Relaxed structures from a DFT study of Si on C's site near the interface of SiO2 on 4H-SiC(11-20)

They can include metastable forms and reference structures, such as a clean host or a free molecule. Learned potentials proposed many of the starting structures, and made any amorphous part.

A periodic cell (C79H4O57Si107, charge +2), relaxed in r2SCAN:
247
Lattice="10.6618 0 0 0 10.0772 0 0.455 0.5969 26.1351" pbc="T T T"
C 8.118 2.134 0.495
C 6.477 9.511 0.518
Si 8.121 0.228 0.588
C 2.847 2.094 0.605
C 4.62 7.088 0.644
Si 6.391 7.63 0.635
Si 1.052 2.687 0.713
Si 6.351 2.749 0.744
C 0.946 4.555 0.732
Si 4.607 5.203 0.683
C 10.011 7.23 0.741
Si 1.111 7.872 0.658
Si 2.85 0.193 0.766
C 6.368 4.613 0.794
Si 9.936 5.383 0.771
C 1.228 9.629 1.465
Si 10.483 0.471 1.87
Si 5.603 0.16 2.126
Si 8.979 2.817 2.117
C 5.514 2.053 2.248
C 0.086 2.213 2.227
Si 3.751 2.696 2.162
C 3.726 4.57 2.223
Si 1.951 5.171 2.212
C 2.007 7.044 2.248
C 7.282 7.142 2.225
Si 3.77 7.705 2.219
Si 9.054 7.787 2.199
C 3.898 9.62 2.188
C 8.924 9.694 2.183
C 9.021 4.669 2.26
Si 7.249 5.263 2.293
Si 1.163 9.551 3.436
C 2.851 2.089 3.735
C 8.159 2.122 3.72
C 6.413 9.636 3.747
Si 3.195 0.226 3.752
Si 8.141 0.233 3.761
Si 1.038 2.696 3.783
Si 6.376 2.707 3.781
C 1.053 4.59 3.799
C 6.372 4.593 3.811
Si 4.603 5.212 3.775
Si 9.908 5.19 3.798
C 4.637 7.109 3.774
C 9.915 7.118 3.782
Si 1.097 7.333 3.803
Si 6.406 7.75 3.767
Si 5.557 0.178 5.327
C 0.146 2.103 5.327
C 5.504 2.07 5.323
Si 3.732 2.697 5.318
Si 9.025 2.721 5.297
C 3.729 4.575 5.323
C 9.037 4.601 5.34
Si 7.257 5.227 5.339
C 7.277 7.121 5.317
Si 3.755 7.718 5.314
Si 9.045 7.743 5.331
C 9.01 9.641 5.309
Si 10.731 0.234 5.375
Si 1.959 5.16 5.365
C 1.978 7.06 5.377
C 3.798 9.614 5.352
Si 2.841 0.183 6.847
C 2.823 2.074 6.839
C 8.154 2.08 6.846
C 1.056 9.624 6.827
Si 8.149 0.186 6.871
Si 1.047 2.697 6.883
Si 6.378 2.703 6.872
C 1.045 4.577 6.885
C 6.382 4.588 6.876
Si 4.612 5.215 6.873
Si 9.933 5.22 6.875
C 4.619 7.106 6.856
C 9.939 7.118 6.86
Si 1.051 7.727 6.874
Si 6.393 7.735 6.863
C 6.397 9.622 6.872
C 0.152 2.071 8.413
C 5.483 2.074 8.404
Si 3.707 2.696 8.393
Si 9.039 2.703 8.4
C 3.713 4.584 8.401
C 9.047 4.589 8.404
Si 1.941 5.218 8.422
Si 7.272 5.22 8.412
C 1.942 7.116 8.405
C 7.279 7.112 8.396
Si 3.72 7.735 8.39
Si 9.051 7.739 8.406
C 3.708 9.624 8.39
C 9.048 9.629 8.394
Si 0.157 10.258 8.406
Si 5.485 10.256 8.402
C 2.808 2.068 9.915
C 8.142 2.076 9.936
C 6.381 4.586 9.948
Si 4.607 5.216 9.942
Si 9.939 5.221 9.941
C 4.613 7.109 9.913
C 9.945 7.115 9.935
Si 1.054 7.739 9.947
Si 6.389 7.737 9.932
C 1.039 9.63 9.94
C 6.37 9.627 9.936
Si 2.815 10.253 9.934
Si 8.147 10.258 9.938
Si 1.036 2.701 9.965
Si 6.367 2.7 9.951
C 1.05 4.587 9.955
Si 3.686 2.693 11.446
Si 3.723 7.724 11.445
C 5.462 2.075 11.495
C 10.792 2.091 11.525
Si 9.02 2.705 11.479
C 3.714 4.574 11.474
C 9.053 4.59 11.472
Si 1.948 5.223 11.494
Si 7.278 5.219 11.481
C 1.949 7.115 11.473
C 7.3 7.114 11.458
Si 9.07 7.745 11.479
C 3.699 9.614 11.473
C 9.027 9.633 11.47
Si 5.464 10.259 11.476
Si 10.801 10.27 11.49
C 2.754 2.046 12.928
C 4.666 7.05 12.915
C 8.097 2.056 13.018
Si 6.346 2.703 13.04
C 6.393 4.578 13.037
Si 4.615 5.172 13.02
Si 9.966 5.244 12.994
C 9.969 7.127 13.022
Si 6.405 7.745 12.973
Si 1.089 7.756 13.028
C 1.015 9.633 13.023
C 6.325 9.638 13.007
Si 2.782 10.245 13.006
Si 8.105 10.236 13.01
Si 1.031 2.742 13.079
C 1.097 4.635 13.064
Si 3.875 7.684 14.419
Si 3.565 2.618 14.455
Si 8.989 2.746 14.471
C 9.053 4.623 14.5
Si 7.305 5.306 14.522
C 2.091 7.226 14.545
C 7.276 7.164 14.52
C 3.729 9.543 14.511
C 9.003 9.569 14.489
Si 10.716 10.23 14.533
C 5.37 2.043 14.613
C 10.737 2.049 14.607
C 3.738 4.511 14.601
Si 2.005 5.341 14.618
Si 9.038 7.711 14.556
Si 5.486 10.217 14.607
H 8.517 9.95 15.396
H 2.882 2.094 15.653
O 4.765 7.258 15.747
O 0.978 5.069 15.843
O 3.079 9.49 15.821
O 5.495 2.701 15.881
O 6.443 4.998 15.878
Si 10.031 5.323 15.948
O 9.719 6.934 15.875
O 0.583 9.487 15.882
O 6.217 9.459 15.859
O 8.467 2.346 15.987
O 0.352 2.441 16.007
Si 4.981 4.313 16.015
Si 6.303 7.81 15.994
Si 1.793 8.417 15.99
Si 9.699 2.807 16.977
O 9.618 4.429 17.243
O 4.313 4.622 17.431
O 6.921 7.452 17.439
O 1.65 7.599 17.355
O 9.707 2.059 18.368
Si 7.099 8.12 18.92
Si 4.497 4.255 18.995
Si 1.683 7.76 18.966
O 8.543 8.864 18.968
O 5.786 9.059 19.104
O 3.983 2.761 19.23
O 3.262 7.986 19.245
O 6.069 4.313 19.335
O 0.572 8.88 19.351
O 3.609 10.394 19.622
O 1.338 6.43 19.83
Si 4.352 9.005 19.85
Si 9.288 2.082 19.931
O 3.669 5.251 19.933
Si 9.774 9.173 19.997
O 7.73 2.434 20.107
O 7.082 7.072 20.136
Si 3.243 1.736 20.208
O 1.661 2.036 20.21
O 9.643 0.623 20.479
Si 6.842 3.675 20.608
O 10.107 3.167 20.799
Si 2.394 5.688 20.823
Si 0.951 2.967 21.323
O 7.684 4.854 21.302
O 9.628 8.33 21.36
O 4.581 8.637 21.406
O 1.67 4.404 21.472
Si 7.048 6.311 21.559
O 5.778 3.221 21.715
O 3.655 1.806 21.771
O 2.934 6.642 22.027
O 5.529 6.284 22.133
Si 4.347 7.366 22.378
Si 4.953 2.199 22.619
O 7.922 6.997 22.723
O 1.022 2.234 22.786
Si 8.865 8.295 22.772
O 5.834 0.895 22.925
O 7.969 9.594 23.104
Si 7.124 0.658 23.85
O 8.005 2.022 23.935
O 4.414 7.936 23.897
O 9.943 8.095 23.948
O 4.545 2.874 24.024
O 10.061 3.703 24.063
Si 0.87 3.046 24.163
O 2.219 3.958 24.38
O 7.61 4.57 24.41
Si 8.632 3.295 24.71
Si 3.668 3.647 25.109
Si 10.288 8.866 25.303
O 1.133 9.394 25.35
O 6.423 10.419 25.32
Si 3.986 8.333 25.39
O 4.342 5.077 25.521
Si 7.808 5.8 25.475
O 7.503 7.422 25.457
O 9.356 10.204 25.477
O 3.75 9.962 25.611
O 0.798 2.362 25.657
H 6.024 2.882 25.732
O 9.411 5.623 25.673
O 2.605 7.591 25.805
H 1.915 5.587 26.008

A periodic cell (C79H4O57Si107, charge +1, net moment 1 μB), relaxed in r2SCAN:
247
Lattice="10.6618 0 0 0 10.0772 0 0.455 0.5969 26.1351" pbc="T T T"
C 8.146 2.126 0.532
C 2.856 2.072 0.619
C 6.505 9.52 0.616
Si 8.199 0.213 0.731
Si 4.624 5.161 0.748
C 4.613 7.043 0.664
C 10.097 7.259 0.709
Si 6.396 7.629 0.683
Si 2.943 0.149 0.769
Si 1.08 2.671 0.83
Si 6.367 2.728 0.792
C 0.971 4.538 0.759
C 6.387 4.595 0.843
Si 9.963 5.38 0.806
Si 1.189 7.767 0.919
C 1.173 9.64 1.062
Si 5.555 0.149 2.198
Si 3.725 2.639 2.24
Si 9.039 2.784 2.161
C 7.332 7.133 2.24
Si 9.112 7.822 2.243
C 3.833 9.574 2.239
C 5.5 2.035 2.275
C 0.13 2.13 2.269
C 3.726 4.528 2.267
C 9.083 4.678 2.299
Si 1.966 5.171 2.293
Si 7.297 5.251 2.334
C 2.057 7.032 2.329
Si 3.806 7.681 2.25
C 9.039 9.695 2.269
Si 0.107 0.277 2.518
C 8.166 2.118 3.732
Si 8.142 0.219 3.791
C 2.776 1.951 3.755
Si 1.044 2.714 3.82
Si 6.386 2.7 3.804
C 1.082 4.591 3.824
C 6.397 4.586 3.828
Si 4.626 5.192 3.809
Si 9.995 5.283 3.828
C 4.669 7.089 3.792
C 10.061 7.236 3.782
Si 6.435 7.744 3.787
Si 1.299 7.791 3.838
C 6.406 9.625 3.758
Si 2.866 10.029 3.783
Si 10.735 0.28 5.188
Si 5.517 0.177 5.314
C 0.139 2.143 5.341
C 5.496 2.065 5.323
Si 3.706 2.648 5.307
Si 9.038 2.753 5.307
C 3.731 4.549 5.324
C 9.068 4.64 5.332
C 7.318 7.13 5.317
Si 9.092 7.78 5.323
C 3.772 9.593 5.345
C 9.01 9.661 5.321
Si 1.973 5.204 5.361
Si 7.289 5.238 5.353
C 2.019 7.082 5.383
Si 3.783 7.71 5.353
C 1.045 9.645 6.736
Si 2.828 0.176 6.836
C 2.82 2.067 6.845
C 8.155 2.099 6.841
Si 8.153 0.204 6.864
Si 1.048 2.715 6.881
Si 6.378 2.705 6.87
C 1.063 4.597 6.881
C 6.398 4.591 6.874
Si 4.624 5.201 6.873
Si 9.954 5.242 6.878
C 4.654 7.093 6.867
C 9.964 7.136 6.855
Si 6.418 7.744 6.863
Si 1.075 7.753 6.855
C 6.391 9.632 6.855
Si 0.157 0.196 8.35
C 0.155 2.085 8.404
C 5.486 2.08 8.4
Si 3.708 2.699 8.389
Si 9.043 2.715 8.394
C 3.721 4.587 8.399
C 9.059 4.602 8.399
Si 1.95 5.232 8.415
Si 7.284 5.227 8.412
C 1.954 7.132 8.396
C 7.297 7.121 8.392
Si 3.734 7.738 8.387
Si 9.067 7.753 8.397
C 3.708 9.626 8.379
C 9.048 9.642 8.381
Si 5.485 10.262 8.39
C 2.813 2.074 9.91
C 8.147 2.086 9.926
Si 6.371 2.706 9.948
C 1.059 4.597 9.947
C 6.389 4.594 9.943
Si 4.614 5.221 9.94
Si 9.947 5.231 9.937
C 4.622 7.114 9.908
C 9.955 7.125 9.928
Si 6.397 7.746 9.924
Si 1.062 7.751 9.933
C 1.039 9.642 9.902
C 6.373 9.636 9.923
Si 2.816 10.259 9.92
Si 8.152 10.268 9.925
Si 1.041 2.708 9.957
Si 3.691 2.698 11.444
C 7.305 7.123 11.449
Si 3.728 7.732 11.435
C 5.468 2.085 11.487
C 10.796 2.1 11.512
Si 9.026 2.711 11.47
C 3.719 4.58 11.469
C 9.059 4.599 11.464
Si 1.953 5.23 11.488
Si 7.281 5.226 11.479
C 1.952 7.124 11.462
Si 9.075 7.754 11.468
C 3.699 9.621 11.458
C 9.03 9.641 11.456
Si 5.465 10.27 11.463
Si 10.803 10.278 11.463
C 2.755 2.054 12.92
C 4.668 7.054 12.904
C 8.104 2.066 12.998
Si 6.351 2.708 13.048
C 6.397 4.589 13.031
Si 4.616 5.177 13.016
Si 9.967 5.25 12.985
C 9.971 7.132 13.013
Si 1.089 7.762 13.014
Si 6.403 7.757 12.959
C 1.015 9.639 13.001
C 6.324 9.648 12.992
Si 8.102 10.246 12.992
Si 2.781 10.252 12.993
Si 1.038 2.744 13.07
C 1.098 4.641 13.058
Si 3.582 2.612 14.447
Si 8.99 2.749 14.449
Si 3.864 7.7 14.396
C 9.049 4.628 14.493
Si 7.296 5.316 14.516
C 2.085 7.225 14.535
C 7.275 7.176 14.506
Si 9.035 7.719 14.541
C 3.733 9.541 14.483
C 9.002 9.575 14.472
Si 10.71 10.238 14.508
C 5.371 2.06 14.574
C 10.735 2.055 14.591
C 3.736 4.517 14.598
Si 2.005 5.344 14.61
Si 5.461 10.243 14.583
H 8.513 9.958 15.376
H 2.881 2.096 15.638
O 4.757 7.275 15.731
O 0.975 5.072 15.84
O 3.076 9.495 15.814
O 6.207 9.483 15.838
O 5.479 2.711 15.891
O 6.435 5.028 15.879
Si 10.028 5.325 15.933
O 9.709 6.936 15.87
O 0.576 9.491 15.861
O 0.35 2.438 16.005
O 8.459 2.35 15.967
Si 4.988 4.301 16.003
Si 6.29 7.836 15.956
Si 1.794 8.43 15.959
Si 9.692 2.806 16.949
O 9.618 4.425 17.237
O 1.645 7.631 17.346
O 4.318 4.61 17.435
O 6.904 7.493 17.415
O 9.672 2.043 18.345
Si 1.66 7.757 18.946
Si 7.06 8.121 18.899
Si 4.491 4.232 18.986
O 8.509 8.851 19.02
O 5.756 9.069 19.127
O 4.042 2.716 19.253
O 3.239 7.948 19.283
O 6.052 4.325 19.369
O 0.549 8.865 19.377
O 3.544 10.359 19.649
O 1.298 6.411 19.785
Si 9.264 2.067 19.9
O 3.613 5.186 19.931
Si 4.322 8.987 19.866
Si 9.755 9.16 20.024
O 7.711 2.422 20.117
O 7.006 7.025 20.073
Si 3.264 1.722 20.228
O 1.691 2.079 20.213
O 9.638 0.623 20.482
Si 6.83 3.666 20.623
O 10.086 3.17 20.75
Si 2.353 5.697 20.792
Si 0.924 3.003 21.278
O 7.661 4.859 21.319
O 9.623 8.33 21.406
O 4.562 8.632 21.431
O 1.6 4.448 21.493
Si 6.956 6.298 21.505
O 5.783 3.202 21.742
O 3.68 1.755 21.795
O 2.869 6.66 21.999
O 5.433 6.222 22.066
Si 4.299 7.34 22.37
Si 4.97 2.178 22.651
O 7.739 7.078 22.664
O 0.987 2.306 22.77
Si 8.792 8.27 22.778
O 5.885 0.911 23.006
O 8.041 9.64 23.162
Si 7.196 0.7 23.919
O 8.099 2.057 23.934
O 4.379 7.85 23.912
O 4.52 2.873 24.034
O 9.754 7.869 24.013
Si 0.877 3.206 24.084
O 10.072 3.819 24.124
O 2.236 4.005 24.413
O 7.622 4.591 24.445
O 0.808 9.617 24.536
Si 8.646 3.325 24.773
Si 3.691 3.642 25.156
Si 10.208 8.782 25.239
Si 4.018 8.317 25.406
O 6.542 10.495 25.398
Si 1.417 0.701 25.453
Si 7.802 5.805 25.534
O 7.488 7.423 25.49
O 0.772 2.313 25.558
O 4.357 5.072 25.557
O 3.961 9.961 25.595
O 9.346 10.134 25.584
O 9.405 5.644 25.731
O 2.484 7.844 25.731
H 6.049 2.904 25.754
H 1.959 5.55 26.038

A periodic cell (C79H4O57Si107, charge -1, net moment 1 μB), relaxed in r2SCAN:
247
Lattice="10.6618 0 0 0 10.0772 0 0.455 0.5969 26.1351" pbc="T T T"
C 8.109 2.119 0.483
C 6.431 9.52 0.533
Si 2.818 0.167 0.591
C 2.84 2.093 0.571
C 4.563 7.079 0.639
Si 6.349 7.633 0.638
C 1.07 9.527 0.601
Si 8.102 0.211 0.651
Si 1.038 2.671 0.731
Si 6.343 2.732 0.748
C 0.944 4.546 0.734
Si 4.586 5.197 0.699
C 10.052 7.238 0.712
C 6.349 4.602 0.794
Si 9.928 5.365 0.767
Si 1.177 7.677 0.87
Si 10.682 0.261 1.935
Si 5.503 0.141 2.108
Si 9.018 2.752 2.108
C 3.75 9.619 2.128
C 5.496 2.036 2.238
C 0.112 2.114 2.201
Si 3.736 2.686 2.168
C 3.712 4.555 2.217
C 9.023 4.627 2.242
C 7.265 7.119 2.201
Si 3.735 7.714 2.237
Si 9.043 7.78 2.216
C 8.953 9.671 2.17
Si 1.931 5.127 2.254
Si 7.249 5.238 2.295
C 2.003 6.977 2.322
Si 3.062 0.247 3.735
C 2.861 2.116 3.735
C 8.158 2.101 3.713
Si 1.032 9.608 3.711
C 6.37 9.628 3.717
Si 8.137 0.207 3.756
Si 1.026 2.654 3.788
Si 6.372 2.685 3.778
C 1.025 4.549 3.809
C 6.358 4.58 3.804
Si 4.585 5.207 3.778
Si 9.887 5.177 3.801
C 4.61 7.107 3.772
C 9.868 7.058 3.776
Si 1.038 7.46 3.829
Si 6.381 7.748 3.755
Si 5.52 0.173 5.314
C 5.496 2.065 5.322
Si 3.723 2.702 5.304
Si 9.011 2.713 5.31
C 3.715 4.576 5.326
C 9.009 4.586 5.342
Si 7.238 5.222 5.339
C 7.24 7.117 5.314
Si 3.707 7.726 5.315
Si 9.018 7.738 5.321
C 3.763 9.618 5.335
C 8.958 9.63 5.34
C 0.12 2.117 5.368
Si 1.934 5.165 5.363
C 1.943 7.038 5.388
Si 10.691 0.245 5.499
C 2.808 2.073 6.839
Si 2.812 0.179 6.854
Si 8.108 0.174 6.881
C 8.134 2.07 6.859
Si 1.028 2.705 6.895
Si 6.361 2.696 6.871
C 1.031 4.578 6.897
C 6.361 4.584 6.879
Si 4.588 5.217 6.869
Si 9.915 5.215 6.871
C 4.584 7.108 6.857
C 9.909 7.112 6.863
Si 1.026 7.729 6.88
Si 6.358 7.737 6.862
C 1.028 9.621 6.928
C 6.357 9.62 6.877
C 5.467 2.068 8.411
C 10.799 2.068 8.435
Si 3.689 2.692 8.391
Si 9.023 2.695 8.404
C 3.696 4.581 8.406
C 9.031 4.584 8.408
Si 1.922 5.218 8.424
Si 7.254 5.216 8.41
C 1.916 7.112 8.421
C 7.25 7.109 8.397
Si 3.695 7.737 8.391
Si 9.024 7.737 8.404
C 3.684 9.622 8.404
C 9.022 9.625 8.415
Si 5.459 10.248 8.405
Si 10.803 10.252 8.454
C 2.796 2.064 9.926
C 8.127 2.072 9.947
Si 4.59 5.211 9.941
Si 9.922 5.216 9.94
C 4.588 7.104 9.919
C 9.922 7.111 9.941
Si 6.364 7.737 9.928
C 6.348 9.625 9.949
Si 2.796 10.247 9.944
Si 8.127 10.254 9.949
Si 1.022 2.697 9.975
Si 6.351 2.693 9.955
C 1.036 4.584 9.967
C 6.368 4.582 9.951
Si 1.034 7.737 9.957
C 1.02 9.626 9.986
Si 3.704 7.721 11.447
C 5.452 2.073 11.505
C 10.78 2.086 11.541
Si 3.676 2.686 11.455
Si 9.009 2.697 11.485
C 3.703 4.568 11.481
C 9.04 4.586 11.478
Si 1.935 5.217 11.5
Si 7.261 5.215 11.48
C 1.929 7.109 11.486
C 7.279 7.111 11.46
Si 9.05 7.744 11.479
C 3.683 9.61 11.488
C 9.01 9.629 11.489
Si 5.448 10.259 11.486
Si 10.786 10.263 11.512
C 2.741 2.041 12.94
C 4.651 7.044 12.921
C 8.088 2.053 13.02
C 6.383 4.577 13.041
Si 4.602 5.167 13.021
Si 9.954 5.237 12.991
C 9.953 7.12 13.028
Si 6.388 7.747 12.97
Si 1.073 7.751 13.032
C 6.312 9.635 13.022
Si 2.771 10.24 13.021
Si 8.088 10.231 13.019
Si 1.023 2.732 13.089
Si 6.335 2.694 13.062
C 1.086 4.628 13.076
C 1.003 9.627 13.05
Si 3.858 7.688 14.416
Si 3.571 2.601 14.462
Si 8.977 2.738 14.463
C 9.041 4.618 14.504
Si 7.29 5.306 14.516
C 7.264 7.165 14.52
C 3.723 9.529 14.513
C 8.992 9.565 14.506
Si 10.702 10.223 14.547
C 5.359 2.045 14.591
C 10.722 2.043 14.617
C 3.728 4.506 14.609
Si 1.995 5.332 14.619
C 2.075 7.213 14.553
Si 9.022 7.709 14.55
Si 5.452 10.228 14.605
H 8.502 9.938 15.413
H 2.872 2.097 15.66
O 4.757 7.261 15.755
O 3.067 9.475 15.847
O 5.469 2.703 15.911
O 6.439 5.014 15.884
O 0.965 5.062 15.853
Si 10.019 5.319 15.937
O 9.701 6.929 15.881
O 0.565 9.475 15.906
O 6.196 9.468 15.869
O 0.337 2.435 16.03
O 8.445 2.351 15.987
Si 4.988 4.296 16.003
Si 6.292 7.82 15.983
Si 1.786 8.41 15.979
Si 9.677 2.812 16.965
O 9.605 4.432 17.248
O 4.344 4.638 17.435
O 6.935 7.476 17.439
O 1.656 7.59 17.357
O 9.656 2.061 18.362
Si 7.16 8.127 18.914
Si 4.55 4.277 18.985
Si 1.731 7.786 18.951
O 8.605 8.877 18.964
O 5.856 9.067 19.146
O 3.312 8.022 19.221
O 4.002 2.802 19.265
O 6.121 4.313 19.341
O 0.635 8.919 19.35
O 3.692 10.422 19.616
O 1.394 6.467 19.838
Si 9.299 2.098 19.931
O 3.744 5.304 19.913
Si 4.405 9.02 19.853
Si 9.835 9.198 19.993
O 7.186 7.083 20.139
Si 3.292 1.745 20.227
O 1.701 2.003 20.222
O 7.747 2.431 20.179
O 9.685 0.646 20.48
Si 6.865 3.694 20.641
O 10.154 3.197 20.745
Si 2.458 5.699 20.8
Si 0.985 2.973 21.3
O 7.74 4.862 21.312
O 1.733 4.398 21.402
O 9.723 8.359 21.358
O 4.598 8.643 21.411
Si 7.159 6.341 21.576
O 5.772 3.28 21.732
O 3.705 1.792 21.785
O 3.005 6.617 22.021
O 5.636 6.334 22.136
Si 4.405 7.36 22.381
Si 4.995 2.215 22.644
O 8.077 7.003 22.723
O 1.023 2.282 22.771
Si 8.98 8.337 22.789
O 5.923 0.936 22.901
O 8.019 9.597 23.069
Si 7.204 0.675 23.856
O 8.083 2.043 23.882
O 4.426 7.88 23.9
O 10.115 8.234 23.934
O 4.548 2.881 24.029
O 10.058 3.771 24.019
Si 0.876 3.129 24.142
O 2.247 4.013 24.309
O 7.608 4.572 24.407
Si 8.656 3.31 24.72
Si 3.657 3.666 25.111
Si 10.332 8.974 25.348
O 1.045 9.892 25.347
O 6.479 10.454 25.295
O 7.46 7.418 25.441
Si 3.974 8.348 25.372
O 4.335 5.098 25.505
Si 7.781 5.798 25.489
O 3.888 9.987 25.451
O 9.218 10.146 25.481
O 0.783 2.451 25.609
H 6.02 2.889 25.723
O 9.392 5.65 25.659
O 2.492 7.728 25.695
H 1.93 5.569 26.016

A periodic cell (C79H4O57Si107, charge +2, net moment 2 μB), relaxed in r2SCAN:
247
Lattice="10.6618 0 0 0 10.0772 0 0.455 0.5969 26.1351" pbc="T T T"
C 8.154 2.119 0.527
C 2.869 2.081 0.602
C 6.503 9.521 0.62
Si 2.956 0.161 0.734
Si 8.205 0.211 0.724
Si 4.624 5.175 0.738
C 4.602 7.058 0.67
C 10.096 7.252 0.696
Si 6.388 7.628 0.679
Si 1.091 2.665 0.801
Si 6.373 2.73 0.779
C 0.97 4.535 0.754
C 6.383 4.597 0.834
Si 9.959 5.372 0.795
Si 1.187 7.764 0.882
C 1.193 9.635 0.968
Si 5.558 0.158 2.196
Si 3.741 2.669 2.216
Si 9.043 2.767 2.151
C 7.326 7.128 2.234
Si 9.101 7.801 2.225
C 3.809 9.595 2.241
C 5.506 2.043 2.267
C 0.152 2.105 2.258
C 3.723 4.551 2.259
C 9.08 4.658 2.288
Si 1.958 5.173 2.285
Si 7.293 5.243 2.325
C 2.031 7.058 2.331
Si 3.791 7.695 2.256
C 9.07 9.68 2.269
Si 0.149 0.248 2.371
C 2.807 2.011 3.749
C 8.174 2.111 3.727
Si 2.925 0.103 3.776
Si 8.165 0.217 3.787
Si 1.053 2.71 3.812
Si 6.39 2.702 3.8
C 1.073 4.587 3.819
C 6.395 4.587 3.824
Si 4.625 5.202 3.806
Si 9.97 5.245 3.825
C 4.662 7.1 3.788
C 10.008 7.187 3.778
Si 1.176 7.68 3.837
Si 6.434 7.742 3.785
C 6.417 9.627 3.753
Si 5.522 0.184 5.311
Si 0.097 0.255 5.324
C 0.156 2.113 5.332
C 5.501 2.071 5.322
Si 3.721 2.677 5.321
Si 9.038 2.736 5.308
C 3.73 4.569 5.325
C 9.064 4.619 5.336
C 7.307 7.124 5.318
Si 3.768 7.719 5.34
Si 9.076 7.758 5.334
C 3.745 9.607 5.329
C 9.037 9.646 5.314
Si 1.965 5.202 5.362
Si 7.283 5.23 5.356
C 1.992 7.102 5.372
C 2.827 2.074 6.845
C 8.16 2.091 6.841
C 1.058 9.635 6.793
C 6.389 9.63 6.848
Si 2.836 0.185 6.858
Si 8.155 0.2 6.873
Si 1.057 2.714 6.891
Si 6.382 2.706 6.877
C 1.061 4.596 6.88
C 6.394 4.591 6.875
Si 4.621 5.211 6.88
Si 9.948 5.232 6.885
C 4.637 7.105 6.859
C 9.957 7.128 6.858
Si 1.066 7.742 6.88
Si 6.408 7.741 6.867
Si 0.153 0.197 8.393
C 0.157 2.084 8.407
C 5.49 2.08 8.401
Si 3.714 2.702 8.4
Si 9.044 2.713 8.404
C 3.722 4.59 8.401
C 9.056 4.599 8.402
Si 1.95 5.228 8.426
Si 7.28 5.226 8.42
C 1.953 7.126 8.402
C 7.289 7.12 8.392
Si 3.731 7.739 8.396
Si 9.06 7.748 8.408
C 3.713 9.627 8.384
C 9.047 9.638 8.387
Si 5.49 10.264 8.4
C 2.815 2.074 9.913
C 8.148 2.084 9.93
C 6.388 4.593 9.946
Si 4.614 5.221 9.95
Si 9.945 5.228 9.947
C 4.62 7.114 9.911
C 9.952 7.123 9.931
Si 1.06 7.747 9.947
Si 6.395 7.745 9.934
C 1.041 9.639 9.921
C 6.373 9.634 9.927
Si 2.819 10.26 9.934
Si 8.149 10.267 9.938
Si 1.043 2.708 9.97
Si 6.372 2.705 9.959
C 1.057 4.595 9.952
Si 3.726 7.731 11.445
C 5.469 2.084 11.491
C 10.797 2.098 11.517
Si 3.693 2.698 11.454
Si 9.027 2.71 11.48
C 3.719 4.579 11.473
C 9.057 4.597 11.469
Si 1.953 5.228 11.499
Si 7.28 5.225 11.488
C 1.951 7.122 11.468
C 7.303 7.121 11.453
Si 9.072 7.752 11.479
C 3.7 9.62 11.464
C 9.03 9.639 11.463
Si 5.465 10.27 11.473
Si 10.802 10.278 11.483
C 2.755 2.053 12.924
C 4.667 7.053 12.908
C 8.105 2.065 13.003
C 6.396 4.588 13.036
Si 4.616 5.176 13.026
Si 9.967 5.248 12.995
C 9.969 7.13 13.019
Si 1.087 7.761 13.026
Si 6.401 7.756 12.967
C 1.015 9.637 13.012
C 6.323 9.647 12.998
Si 8.101 10.245 13.004
Si 2.781 10.252 13.004
Si 1.039 2.744 13.079
Si 6.351 2.707 13.058
C 1.098 4.639 13.063
Si 3.863 7.698 14.403
Si 3.582 2.61 14.456
Si 8.99 2.748 14.457
C 9.048 4.626 14.5
Si 7.296 5.314 14.525
C 2.084 7.224 14.541
C 7.274 7.174 14.51
C 3.733 9.54 14.491
C 9.002 9.573 14.481
Si 10.71 10.237 14.52
C 5.372 2.058 14.58
C 10.736 2.054 14.596
C 3.736 4.515 14.603
Si 2.005 5.343 14.62
Si 9.034 7.717 14.552
Si 5.46 10.242 14.593
H 8.511 9.956 15.384
H 2.878 2.091 15.643
O 4.756 7.271 15.735
O 0.973 5.069 15.847
O 3.075 9.492 15.819
O 6.207 9.48 15.843
O 5.476 2.709 15.897
O 6.433 5.025 15.884
Si 10.027 5.322 15.944
O 9.708 6.933 15.876
O 0.575 9.489 15.871
O 8.461 2.345 15.973
O 0.353 2.438 16.006
Si 4.986 4.3 16.012
Si 6.289 7.832 15.962
Si 1.794 8.428 15.968
Si 9.695 2.8 16.955
O 9.617 4.419 17.244
O 4.311 4.609 17.44
O 6.905 7.486 17.417
O 1.644 7.625 17.351
O 9.686 2.029 18.345
Si 7.059 8.122 18.898
Si 4.487 4.224 18.988
Si 1.658 7.75 18.952
O 8.507 8.851 19.018
O 5.752 9.067 19.123
O 4.067 2.696 19.247
O 3.239 7.931 19.29
O 6.047 4.337 19.373
O 0.55 8.861 19.383
O 3.528 10.345 19.653
O 1.291 6.405 19.791
Si 9.263 2.056 19.895
O 3.593 5.154 19.943
Si 4.319 8.979 19.862
Si 9.753 9.155 20.022
O 7.711 2.42 20.097
O 7.006 7.028 20.074
Si 3.268 1.717 20.218
O 1.7 2.097 20.202
O 9.634 0.615 20.489
Si 6.837 3.664 20.611
O 10.08 3.16 20.752
Si 2.341 5.69 20.799
Si 0.922 3.004 21.267
O 7.667 4.853 21.314
O 9.614 8.32 21.403
O 4.566 8.626 21.429
O 1.578 4.454 21.516
Si 6.952 6.288 21.496
O 5.799 3.191 21.739
O 3.682 1.753 21.79
O 2.867 6.655 22.004
O 5.428 6.204 22.057
Si 4.302 7.328 22.356
Si 4.973 2.176 22.638
O 7.721 7.069 22.668
O 0.99 2.302 22.765
Si 8.78 8.255 22.768
O 5.88 0.907 23.018
O 8.041 9.629 23.174
Si 7.197 0.697 23.913
O 8.109 2.049 23.929
O 4.397 7.839 23.905
O 4.524 2.88 24.023
O 9.734 7.845 24.011
Si 0.883 3.227 24.058
O 10.077 3.831 24.121
O 2.238 4.027 24.407
O 7.618 4.584 24.441
O 0.791 9.599 24.488
Si 8.65 3.324 24.754
Si 3.698 3.66 25.131
Si 10.199 8.772 25.216
Si 1.434 0.699 25.355
Si 4.026 8.314 25.386
O 6.555 10.508 25.408
O 0.793 2.315 25.532
Si 7.794 5.806 25.518
O 7.473 7.424 25.489
O 4.358 5.088 25.55
O 3.976 9.961 25.577
O 9.352 10.126 25.587
H 6.054 2.901 25.744
O 9.396 5.645 25.727
O 2.494 7.831 25.714
H 1.955 5.547 26.03
